Crystal record: Y4AsPS3 (P-6m2)

This crystal was built from Y4P2S3 (P-6m2; itself a randomly generated crystal) by replacing 50% of the P by As in an ordered pattern.

The geometry is from LDA (VASP, 450 eV cutoff) under symmetry constraints. Values from the machine-learned potential PET-OMat-S, r2SCAN (VASP) and PBEsol (Quantum ESPRESSO) follow a separate relaxation.

Computing times, on virtual CPUs of a shared server
Method | k-points | One run
LDA (VASP) | 4×4×7 | not given
PBEsol (Quantum ESPRESSO) | 4×4×7 | 3.4 min on 2 CPUs
r2SCAN (VASP) | 4×4×7 | not given
HSE06 (VASP) | 2×2×4 | not given
PET-OMat-S | n/a | under 1 s on 1 CPU
One run is the wall time to compute the 9-atom cell from scratch, at fixed geometry with those k-points, plus any analysis of its bands, orbitals and charges, which differs between methods.

The formation energy's elemental references include orthorhombic P and the S8 molecule.

The crystal is hexagonal (P-6m2). Its primitive cell in POSCAR format:
Y4AsPS3
1.0
8.0674 0 0
-4.0337 6.9866 0
0 0 3.7579
As P S Y
1 1 3 4
Direct
0 0 0
0.6667 0.3333 0
0.5999 0.7999 0.5
0.2001 0.4001 0.5
0.2001 0.7999 0.5
0.8334 0.1666 0.5
0.3333 0.6667 0
0.8334 0.6668 0.5
0.3332 0.1666 0.5

At 0 K, LDA finds no imaginary vibration at the zone centre, though local-orbital optB88-vdW in the program CP2K finds it unstable, with imaginary vibration at the zone centre (down to 83i cm⁻¹). Its LDA energy of mixing from Y4P2S3 and Y4As2S3 in the P-6m2 structure is +5 meV/atom.

Property | LDA | PET-OMat-S | r2SCAN | PBEsol
Formation energy (eV/atom) | −1.707 | −1.595 | n/a | −1.650
Volume per atom (Å³) | 23.53 | 25.23 | 25.13 | 24.07
Bulk modulus (GPa) | 75 | n/a | n/a | 71
Shear modulus (GPa) | 34 | n/a | n/a | 33
Debye temperature from elasticity (K) | 323 | n/a | n/a | 319

It has no band gap in LDA.